Relaxed structures: Pnma Sb2S3(100) on I41/a CaMoO4(001)

2 cells of Sb2S3(100) on 3 of CaMoO4(001), with [010] along [110]; the film is strained by −1.5% and −4.0% in the plane and +2.8% along its normal. The learned potential PET-MAD placed the film on the substrate, for up to three pairs of terminations. DFT then relaxed up to 6 Å on each side of the interface, with the rest of the substrate held and the rest of the film rigid, and the same atoms of each slab alone.

The interface (21 Ca, 21 Mo, 84 O, 48 S and 32 Sb atoms), relaxed in r2SCAN+rVV10:
206
Lattice="5.2092 5.2092 0 -10.4184 5.2092 0 0 0 57.6" pbc="T T F"
O -0.882 1.164 7.094
O -4.334 4.057 7.093
O 0.876 4.057 7.093
O -6.092 6.373 7.094
O -0.882 6.373 7.094
O -4.334 9.266 7.093
Mo -0.004 0.004 8.068
Ca -2.607 2.605 8.121
Ca 2.602 2.605 8.121
Mo -5.213 5.213 8.068
Mo -0.004 5.213 8.068
Ca -2.608 7.814 8.121
O -6.495 4.317 8.97
O -1.286 4.317 8.97
O 3.923 4.317 8.97
O -9.135 6.103 8.971
O -3.926 6.103 8.971
O 1.283 6.103 8.971
O -1.254 1.758 9.907
O -3.954 3.451 9.909
O 1.255 3.451 9.909
O -6.463 6.967 9.907
O -1.254 6.967 9.907
O -3.954 8.66 9.909
Mo -5.209 2.604 10.849
Mo 0 2.604 10.849
Ca -7.816 5.21 10.844
Ca -2.607 5.21 10.844
Ca 2.603 5.21 10.844
Mo -5.209 7.814 10.849
O 0.802 1.357 11.821
O -6.012 3.852 11.82
O -0.803 3.852 11.82
O -4.407 6.566 11.821
O 0.802 6.566 11.821
O -6.012 9.061 11.82
O -1.805 1.343 12.73
O -3.404 3.867 12.73
O 1.805 3.867 12.73
O -7.015 6.552 12.73
O -1.805 6.552 12.73
O -3.404 9.076 12.73
Ca 0 0 13.698
Mo -2.605 2.605 13.698
Mo 2.605 2.605 13.698
Ca -5.209 5.209 13.698
Ca 0 5.209 13.698
Mo -2.605 7.814 13.698
O 1.343 1.805 14.666
O -6.552 3.404 14.666
O -1.343 3.404 14.666
O -3.867 7.015 14.666
O 1.343 7.015 14.666
O -6.552 8.613 14.666
O -1.343 0.799 15.556
O -3.867 4.41 15.556
O 1.343 4.41 15.556
O -6.552 6.008 15.556
O -1.343 6.008 15.556
O -3.866 9.619 15.556
Ca -5.209 2.605 16.524
Ca 0 2.605 16.524
Mo -7.814 5.209 16.524
Mo -2.605 5.209 16.524
Mo 2.605 5.209 16.524
Ca -5.209 7.814 16.524
O -7.015 3.947 17.492
O -1.805 3.947 17.492
O 3.404 3.947 17.492
O -8.613 6.471 17.492
O -3.404 6.471 17.492
O 1.805 6.471 17.492
O -0.799 1.262 18.382
O -4.41 3.947 18.382
O 0.799 3.947 18.382
O -6.008 6.471 18.382
O -0.799 6.471 18.382
O -4.41 9.156 18.382
Mo 0 0 19.35
Ca -2.605 2.605 19.35
Ca 2.605 2.605 19.35
Mo -5.209 5.209 19.35
Mo 0 5.209 19.35
Ca -2.605 7.814 19.35
O -6.471 4.41 20.318
O -1.262 4.41 20.318
O 3.947 4.41 20.318
O -9.157 6.008 20.318
O -3.947 6.008 20.318
O 1.262 6.008 20.318
O -1.244 1.81 21.223
O -3.975 3.405 21.217
O 1.242 3.412 21.204
O -6.447 7.008 21.206
O -1.237 7.003 21.2
O -3.961 8.616 21.219
Mo 0.006 2.614 22.194
Ca -7.821 5.211 22.182
Ca -2.615 5.186 22.18
Ca 2.623 5.231 22.191
Mo -5.21 7.812 22.19
Mo -0.006 7.804 22.193
O 0.842 1.349 23.128
O -6.078 3.845 23.134
O -0.859 3.852 23.144
O -4.338 6.581 23.148
O 0.861 6.565 23.135
O -6.037 9.077 23.128
O 1.705 3.911 23.966
O -6.915 6.541 23.986
O -1.683 6.513 23.955
O -1.712 1.328 24.105
O -3.514 3.891 24.059
O -3.478 9.097 24.08
Mo 2.616 2.64 24.874
Ca -5.26 5.215 24.923
Ca 0.017 5.2 24.907
Mo -2.585 7.759 24.886
Mo -2.615 2.623 24.983
Ca -10.386 5.224 24.992
O -6.666 8.748 25.846
O 1.439 1.816 25.86
O -6.602 3.339 25.903
O -3.684 6.806 25.878
O -1.476 3.523 25.965
O 1.43 6.969 25.967
S -6.402 6.287 27.77
S -3.997 9.168 27.986
Sb -4.064 6.655 28.611
Sb -6.682 3.957 28.676
S 0.495 2.022 28.828
S 3.107 4.617 28.811
S -4.011 3.931 29.947
S -1.339 6.455 30.039
Sb -5.22 10.343 30.095
Sb 2.49 2.633 30.159
Sb -1.282 3.763 30.835
Sb 1.343 6.427 30.814
S -4.7 7.227 30.933
S -7.306 4.616 30.972
S -1.524 1.431 31.938
S 1.101 4.028 31.892
Sb -4.865 4.79 32.11
Sb -2.149 7.268 32.218
S -2.21 4.714 32.929
S 0.405 7.349 32.917
S -7.384 7.3 33.911
S -4.779 9.905 33.911
Sb 0.491 2.047 34.6
Sb 3.096 4.652 34.6
S -6.73 4.041 34.854
S -4.125 6.645 34.854
S -2.072 1.995 35.793
S 0.532 4.599 35.793
Sb -6.346 6.263 35.996
Sb -3.742 8.868 35.996
Sb -2.351 4.904 36.658
Sb 0.254 7.509 36.658
S 1.205 1.343 36.866
S 3.81 3.948 36.866
S -4.558 4.511 37.815
S -1.953 7.116 37.815
Sb -1.367 1.291 38.066
Sb 1.237 3.896 38.066
S -1.303 3.854 38.741
S 1.302 6.458 38.741
S -6.52 6.464 39.787
S -3.915 9.069 39.787
Sb -6.588 3.903 40.485
Sb -3.983 6.508 40.485
S 0.64 1.908 40.729
S 3.244 4.512 40.729
S -4.017 3.954 41.675
S -1.413 6.559 41.675
Sb -7.56 7.501 41.875
Sb -4.955 10.105 41.875
Sb -1.136 3.657 42.548
Sb 1.468 6.262 42.548
S -7.291 4.602 42.755
S -4.686 7.207 42.755
S -1.528 1.44 43.697
S 1.076 4.045 43.697
Sb -4.725 4.645 43.948
Sb -2.12 7.25 43.948
S -2.179 4.696 44.641
S 0.426 7.301 44.641
S -7.384 7.293 45.627
S -4.78 9.897 45.627
Sb 0.455 2.053 46.354
Sb 3.06 4.658 46.354
S -6.688 3.996 46.653
S -4.083 6.601 46.653
S -2.057 1.969 47.546
S 0.547 4.574 47.546
Sb -6.39 6.3 47.703
Sb -3.786 8.905 47.703
S 1.225 1.293 48.575
S 3.829 3.897 48.575
Sb -2.5 5.018 48.595
Sb 0.105 7.622 48.595
Sb -1.396 1.301 49.812
Sb 1.208 3.906 49.812
S -4.636 4.549 49.802
S -2.032 7.153 49.802
S -1.271 3.786 50.561
S 1.334 6.39 50.561

The strained slab of Pnma Sb2S3(100) alone (48 S and 32 Sb atoms), relaxed in r2SCAN+rVV10:
80
Lattice="5.2092 5.2092 0 -10.4184 5.2092 0 0 0 35.84" pbc="T T F"
S -6.537 6.451 6.624
S -3.932 9.056 6.623
S 0.521 2.002 7.394
Sb -6.652 3.961 7.378
S 3.124 4.607 7.395
Sb -4.047 6.566 7.378
S -4.051 3.967 8.616
S -1.446 6.571 8.614
Sb -7.743 7.661 8.577
Sb -5.138 10.265 8.576
Sb -1.202 3.724 9.496
Sb 1.402 6.329 9.496
S -7.322 4.633 9.628
S -4.717 7.237 9.627
S -1.524 1.441 10.557
S 1.081 4.045 10.557
Sb -4.8 4.712 10.841
Sb -2.195 7.316 10.84
S -2.217 4.737 11.553
S 0.388 7.342 11.553
S -7.42 7.34 12.552
S -4.816 9.945 12.552
Sb 0.454 2.087 13.241
Sb 3.059 4.692 13.241
S -6.767 4.081 13.495
S -4.162 6.686 13.495
S -2.109 2.035 14.434
S 0.496 4.639 14.434
Sb -6.383 6.303 14.637
Sb -3.779 8.908 14.637
Sb -2.388 4.944 15.298
Sb 0.217 7.549 15.298
S 1.168 1.383 15.506
S 3.773 3.988 15.506
S -4.595 4.551 16.455
S -1.99 7.156 16.455
Sb -1.404 1.332 16.706
Sb 1.2 3.936 16.706
S -1.34 3.894 17.381
S 1.265 6.498 17.381
S -6.556 6.504 18.427
S -3.952 9.109 18.427
Sb -6.624 3.943 19.125
Sb -4.02 6.548 19.125
S 0.603 1.948 19.369
S 3.208 4.552 19.369
S -4.054 3.994 20.316
S -1.449 6.599 20.316
Sb -7.596 7.541 20.515
Sb -4.992 10.145 20.515
Sb -1.173 3.698 21.189
Sb 1.432 6.302 21.189
S -7.328 4.642 21.396
S -4.723 7.247 21.396
S -1.565 1.481 22.338
S 1.04 4.085 22.338
Sb -4.762 4.685 22.588
Sb -2.157 7.29 22.588
S -2.216 4.736 23.281
S 0.389 7.341 23.281
S -7.421 7.333 24.268
S -4.816 9.937 24.268
Sb 0.418 2.093 24.994
Sb 3.023 4.698 24.994
S -6.724 4.036 25.294
S -4.12 6.641 25.294
S -2.094 2.009 26.186
S 0.511 4.614 26.186
Sb -6.427 6.34 26.343
Sb -3.822 8.945 26.343
S 1.188 1.333 27.215
S 3.793 3.938 27.215
Sb -2.537 5.058 27.235
Sb 0.068 7.662 27.235
S -4.673 4.589 28.442
S -2.068 7.194 28.442
Sb -1.433 1.341 28.452
Sb 1.172 3.946 28.452
S -1.308 3.826 29.201
S 1.297 6.431 29.201
